Relaxed structures from a DFT study of one Na atom on free-standing pristine monolayer GaSe

They can include metastable forms and reference structures, such as a clean host or a free molecule. Learned potentials proposed many of the starting structures, and made any amorphous part.

A slab (Ga32NaSe32, net moment 1 μB), relaxed in r2SCAN+rVV10:
65
Lattice="15.0029 0 0 -7.5014 12.9929 0 0 0 19" pbc="T T F"
Se 1.892 1.072 6.114
Se 5.634 1.078 6.134
Se 9.366 1.079 6.134
Se 13.108 1.072 6.115
Se 3.756 4.338 6.118
Se 7.499 4.33 6.143
Se 11.242 4.338 6.117
Se -0.002 4.351 6.116
Se -1.877 7.589 6.137
Se 1.874 7.589 6.138
Se 5.624 7.58 6.144
Se 9.376 7.581 6.143
Se -3.744 10.822 6.137
Se -0.001 10.828 6.131
Se 3.741 10.822 6.138
Se 7.499 10.82 6.12
Ga -0.001 2.164 7.2
Ga 3.761 2.174 7.271
Ga 7.5 2.165 7.299
Ga 11.239 2.175 7.27
Ga -1.89 5.419 7.271
Ga 1.885 5.418 7.272
Ga 5.622 5.413 7.294
Ga 9.377 5.413 7.293
Ga -3.753 8.662 7.3
Ga -0.001 8.669 7.29
Ga 3.75 8.662 7.302
Ga 7.5 8.665 7.295
Ga -5.63 11.898 7.273
Ga -1.872 11.908 7.287
Ga 1.868 11.908 7.288
Ga 5.626 11.899 7.273
Ga -0.001 2.164 9.619
Ga 3.784 2.182 9.709
Ga 7.5 2.167 9.735
Ga 11.215 2.182 9.709
Ga -1.91 5.435 9.709
Ga 1.906 5.433 9.71
Ga 5.635 5.421 9.732
Ga 9.364 5.421 9.73
Ga 7.499 8.649 9.733
Ga -3.754 8.661 9.736
Ga -0.002 8.659 9.724
Ga 3.751 8.66 9.737
Ga -5.628 11.872 9.711
Ga -1.878 11.912 9.721
Ga 1.875 11.912 9.722
Ga 5.625 11.872 9.711
Se 1.857 1.093 10.842
Se 13.142 1.093 10.841
Se -0.003 4.312 10.839
Se 5.625 1.083 10.893
Se 9.375 1.084 10.893
Se 3.752 4.332 10.889
Se 7.499 4.329 10.894
Se 11.246 4.333 10.887
Se -1.878 7.578 10.894
Se 1.874 7.577 10.894
Se 5.621 7.581 10.898
Se 9.378 7.58 10.897
Se -3.753 10.828 10.891
Se -0.002 10.827 10.883
Se 3.75 10.829 10.892
Se 7.5 10.824 10.892
Na 0.006 2.152 12.886

A slab (Ga32NaSe32, net moment 1 μB), relaxed in r2SCAN+rVV10:
65
Lattice="15.0029 0 0 -7.5014 12.9929 0 0 0 19" pbc="T T F"
Se 1.9 1.099 6.141
Se 5.666 1.09 6.119
Se 9.384 1.085 6.111
Se 13.149 1.101 6.144
Se 7.528 4.348 6.141
Se 3.776 4.364 6.119
Se 11.281 4.367 6.114
Se -1.854 7.593 6.136
Se 1.904 7.594 6.136
Se 5.631 7.586 6.111
Se 9.421 7.588 6.115
Se 0.026 10.847 6.136
Se 7.527 10.84 6.144
Se 0.026 4.349 6.151
Se -3.724 10.843 6.151
Se 3.777 10.844 6.153
Ga 0.024 2.177 7.281
Ga 3.794 2.192 7.286
Ga 7.529 2.174 7.284
Ga 11.25 2.195 7.285
Ga -1.86 5.434 7.291
Ga 1.912 5.434 7.292
Ga 5.646 5.436 7.285
Ga 9.412 5.435 7.285
Ga 7.525 8.648 7.285
Ga -3.727 8.667 7.291
Ga 0.025 8.677 7.299
Ga 3.779 8.666 7.29
Ga -5.605 11.928 7.281
Ga -1.841 11.934 7.292
Ga 1.892 11.935 7.291
Ga 5.657 11.93 7.283
Ga 0.027 2.19 9.712
Ga 3.821 2.207 9.737
Ga 7.533 2.176 9.718
Ga 11.245 2.208 9.738
Ga -1.865 5.437 9.725
Ga 1.919 5.438 9.725
Ga 5.65 5.438 9.718
Ga 9.411 5.435 9.718
Ga 7.534 8.636 9.738
Ga -3.726 8.661 9.725
Ga 0.029 8.68 9.738
Ga 3.783 8.661 9.724
Ga -5.592 11.922 9.712
Ga -1.834 11.938 9.725
Ga 1.889 11.94 9.724
Ga 5.648 11.924 9.714
Se 1.889 1.092 10.888
Se 5.677 1.097 10.901
Se 9.386 1.098 10.902
Se 13.179 1.086 10.898
Se 0.027 4.348 10.874
Se 7.53 4.348 10.868
Se 3.787 4.37 10.9
Se 11.271 4.37 10.903
Se -1.856 7.591 10.896
Se 1.913 7.591 10.897
Se 5.643 7.581 10.902
Se 9.419 7.578 10.903
Se -3.723 10.844 10.875
Se 3.778 10.844 10.873
Se 0.028 10.856 10.896
Se 7.529 10.871 10.897
Na 0.039 0.024 12.889

A slab (Ga32NaSe32, net moment 1 μB), relaxed in r2SCAN+rVV10:
65
Lattice="15.0029 0 0 -7.5014 12.9929 0 0 0 19" pbc="T T F"
Se 3.605 10.702 6.925
Se 0.022 4.444 7.028
Se -3.703 10.791 7.037
Se 5.637 1.091 7.106
Se 9.39 1.071 7.099
Se 13.184 1.191 7.098
Se 7.506 4.347 7.136
Se 3.759 4.353 7.131
Se 11.247 4.376 7.102
Se -1.886 7.59 7.132
Se -0.032 10.824 7.123
Se 1.881 1.081 7.243
Se 1.88 7.58 7.158
Se 5.628 7.602 7.174
Se 9.35 7.628 7.156
Se 7.418 10.91 7.303
Ga 11.266 2.188 8.234
Ga -0.001 2.385 8.237
Ga 1.888 11.887 8.242
Ga 3.797 2.196 8.293
Ga 7.522 2.165 8.265
Ga -1.875 5.427 8.268
Ga 1.88 5.429 8.296
Ga 5.633 5.427 8.306
Ga 9.381 5.445 8.287
Ga -3.755 8.667 8.293
Ga -0.007 8.665 8.288
Ga 3.744 8.688 8.308
Ga -5.479 11.803 8.277
Ga -1.884 11.921 8.27
Ga 5.172 11.939 8.285
Ga 7.476 8.707 8.354
Na 7.383 12.925 9.501
Ga 11.275 2.121 10.652
Ga 3.801 2.19 10.712
Ga 7.518 2.165 10.698
Ga -0.009 2.35 10.728
Ga -1.874 5.409 10.711
Ga 1.883 5.403 10.733
Ga 5.636 5.43 10.738
Ga 9.405 5.406 10.718
Ga -3.739 8.657 10.737
Ga -0.002 8.657 10.713
Ga -1.86 11.907 10.709
Ga 1.9 11.892 10.689
Ga 3.735 8.68 10.757
Ga 7.532 8.661 10.774
Ga 5.425 11.573 10.765
Ga -5.439 11.793 10.768
Se 13.158 0.998 11.73
Se 1.878 1.087 11.763
Se 9.397 1.071 11.831
Se 11.278 4.287 11.847
Se 0.006 10.831 11.843
Se 5.65 1.079 11.873
Se 3.764 4.336 11.899
Se 7.518 4.327 11.869
Se -1.869 7.566 11.872
Se 1.858 7.558 11.878
Se 5.621 7.596 11.903
Se 9.413 7.554 11.906
Se 7.626 10.815 11.917
Se -0.005 4.394 11.967
Se -3.641 10.79 11.979
Se 3.575 10.759 12.075

A slab (Ga32NaSe32, net moment 1 μB), relaxed in r2SCAN+rVV10:
65
Lattice="15.0029 0 0 -7.5014 12.9929 0 0 0 19" pbc="T T F"
Se 3.615 10.756 6.957
Se 13.14 1.125 7.134
Se 11.257 4.335 7.149
Se 0.017 4.358 7.112
Se -3.683 10.78 7.103
Se -0.016 10.811 7.145
Se 5.633 1.072 7.162
Se 9.368 1.075 7.162
Se 3.763 4.329 7.151
Se 7.509 4.337 7.164
Se -1.864 7.558 7.174
Se 1.879 7.559 7.169
Se 5.649 7.592 7.16
Se 9.397 7.586 7.168
Se 1.893 1.041 7.274
Se 7.556 10.838 7.27
Ga 5.425 11.837 8.091
Ga 3.789 2.182 8.338
Ga 7.5 2.171 8.322
Ga 11.238 2.156 8.319
Ga 0.009 2.258 8.304
Ga -1.873 5.393 8.318
Ga 1.892 5.4 8.32
Ga 5.633 5.424 8.319
Ga 9.393 5.417 8.321
Ga -3.729 8.644 8.339
Ga 0.006 8.659 8.32
Ga 3.758 8.671 8.289
Ga -1.856 11.896 8.321
Ga 1.874 11.899 8.31
Ga 7.524 8.633 8.376
Ga -5.426 11.819 8.395
Na 7.325 12.724 9.816
Ga 4.623 12.308 10.354
Ga 11.216 2.196 10.743
Ga 0.021 8.662 10.748
Ga 3.782 8.707 10.733
Ga 3.775 2.178 10.759
Ga 7.487 2.183 10.753
Ga 0.003 2.319 10.775
Ga -1.872 5.401 10.756
Ga 1.904 5.419 10.754
Ga 5.636 5.445 10.752
Ga 9.395 5.43 10.752
Ga -3.716 8.636 10.785
Ga 7.55 8.715 10.799
Ga -1.841 11.896 10.76
Ga 1.858 11.912 10.757
Ga -5.427 11.723 10.891
Se 1.878 1.065 11.837
Se 13.12 1.095 11.829
Se 5.631 1.075 11.915
Se 9.349 1.096 11.909
Se 3.769 4.341 11.92
Se 7.506 4.35 11.9
Se 11.255 4.352 11.926
Se -1.834 7.551 11.91
Se 1.911 7.585 11.876
Se 5.637 7.608 11.898
Se 9.413 7.562 11.93
Se 0 10.812 11.924
Se 7.584 10.834 11.88
Se 0.023 4.389 11.974
Se -3.582 10.756 12.043
Se 3.692 10.793 11.995
